Relaxed structures: Im-3m V(110) on R-3m Bi(01-12)

11 cells of V(110) on 3 of Bi(01-12), with [1-13] along [01-1-1]; the film is strained by −2.9% and −3.0% in the plane and +4.1% along its normal. The learned potential PET-MAD placed the film on the substrate, for up to three pairs of terminations. DFT then relaxed up to 6 Å on each side of the interface, with the rest of the substrate held and the rest of the film rigid, and the same atoms of each slab alone.

The interface (Bi24V66), relaxed in r2SCAN+rVV10:
90
Lattice="0 4.7916 0 -13.5711 0 0 0 0 36" pbc="T T F"
Bi -9.057 3.027 6.543
Bi -4.533 3.027 6.543
Bi -0.009 3.027 6.543
Bi -11.318 0.256 6.606
Bi -6.794 0.256 6.606
Bi -2.271 0.256 6.606
Bi -9.055 2.61 9.62
Bi -4.531 2.61 9.62
Bi -0.007 2.61 9.62
Bi -11.317 0.551 9.657
Bi -6.793 0.551 9.657
Bi -2.27 0.551 9.657
Bi -11.32 0.169 12.803
Bi -2.273 0.168 12.8
Bi -9.055 2.969 12.78
Bi -4.541 2.964 12.775
Bi -0.012 2.969 12.762
Bi -6.791 0.166 12.856
Bi -9.289 0.412 16.207
Bi -0.052 0.5 16.24
Bi -4.427 0.665 16.178
Bi -11.42 2.749 16.196
Bi -2.333 3.112 16.202
Bi -6.951 2.656 16.469
V -2.039 1.85 18.639
V -4.555 2.491 18.616
V -9.417 3.52 18.607
V -11.926 4.048 18.633
V -5.784 0.411 18.693
V -10.657 1.362 18.683
V -13.125 1.797 18.665
V -0.837 4.151 18.669
V -3.32 4.553 18.692
V -8.211 0.961 18.765
V -6.965 3.134 19.107
V -12.541 0.458 20.834
V -1.441 0.721 20.831
V -3.889 1.21 20.847
V -11.319 2.647 20.849
V -0.198 2.986 20.831
V -2.661 3.31 20.84
V -10.104 4.782 20.85
V -8.88 2.189 20.885
V -5.09 3.875 20.891
V -6.338 1.718 20.965
V -7.635 4.402 20.987
V -10.714 1.277 23.048
V -13.162 1.711 23.035
V -0.823 4.293 23.036
V -3.271 4.715 23.046
V -5.726 0.416 23.081
V -8.24 0.838 23.067
V -2.041 2.087 23.054
V -4.493 2.575 23.07
V -6.98 3.031 23.099
V -9.487 3.435 23.068
V -11.943 3.909 23.052
V -12.541 0.392 25.278
V -1.437 0.828 25.278
V -3.905 1.263 25.278
V -6.372 1.699 25.278
V -8.84 2.135 25.278
V -11.307 2.57 25.278
V -0.203 3.006 25.278
V -2.671 3.441 25.278
V -5.138 3.877 25.278
V -7.606 4.313 25.278
V -10.073 4.748 25.278
V -5.755 0.391 27.466
V -8.222 0.827 27.466
V -10.69 1.262 27.466
V -13.157 1.698 27.466
V -2.054 2.134 27.466
V -4.521 2.569 27.466
V -6.989 3.005 27.466
V -9.456 3.441 27.466
V -11.924 3.876 27.466
V -0.82 4.312 27.466
V -3.287 4.747 27.466
V -12.54 0.391 29.523
V -1.437 0.827 29.523
V -3.904 1.262 29.523
V -6.372 1.698 29.523
V -8.839 2.133 29.523
V -11.307 2.569 29.523
V -0.203 3.005 29.523
V -2.671 3.44 29.523
V -5.138 3.876 29.523
V -7.605 4.311 29.523
V -10.073 4.747 29.523

The strained slab of Im-3m V(110) alone (V66), relaxed in r2SCAN+rVV10:
66
Lattice="0 4.7916 0 -13.5711 0 0 0 0 24" pbc="T T F"
V -5.755 0.403 6.589
V -8.222 0.837 6.589
V -10.69 1.274 6.589
V -13.158 1.708 6.589
V -2.055 2.145 6.589
V -4.522 2.58 6.589
V -6.988 3.016 6.589
V -9.456 3.452 6.589
V -11.923 3.886 6.589
V -0.821 4.323 6.589
V -3.289 4.758 6.589
V -12.54 0.402 8.69
V -1.437 0.838 8.69
V -3.905 1.273 8.691
V -6.372 1.709 8.691
V -8.839 2.145 8.69
V -11.307 2.58 8.69
V -0.203 3.015 8.69
V -2.671 3.451 8.691
V -5.138 3.887 8.691
V -7.605 4.323 8.691
V -10.073 4.758 8.69
V -5.755 0.402 10.867
V -8.223 0.837 10.867
V -10.69 1.273 10.867
V -13.157 1.708 10.867
V -2.053 2.144 10.867
V -4.521 2.58 10.867
V -6.989 3.015 10.867
V -9.456 3.451 10.867
V -11.923 3.887 10.867
V -0.82 4.322 10.867
V -3.287 4.757 10.867
V -12.54 0.401 13.089
V -1.436 0.837 13.089
V -3.903 1.272 13.089
V -6.371 1.708 13.089
V -8.838 2.143 13.089
V -11.306 2.579 13.089
V -0.202 3.014 13.089
V -2.67 3.45 13.089
V -5.137 3.886 13.089
V -7.605 4.321 13.089
V -10.072 4.757 13.089
V -5.754 0.4 15.277
V -8.221 0.836 15.277
V -10.689 1.271 15.277
V -13.156 1.707 15.277
V -2.052 2.142 15.277
V -4.52 2.578 15.277
V -6.987 3.014 15.277
V -9.455 3.449 15.277
V -11.922 3.885 15.277
V -0.819 4.32 15.277
V -3.286 4.756 15.277
V -12.539 0.4 17.334
V -1.436 0.835 17.334
V -3.903 1.271 17.334
V -6.37 1.706 17.334
V -8.838 2.142 17.334
V -11.305 2.578 17.334
V -0.202 3.013 17.334
V -2.669 3.449 17.334
V -5.137 3.884 17.334
V -7.604 4.32 17.334
V -10.072 4.756 17.334
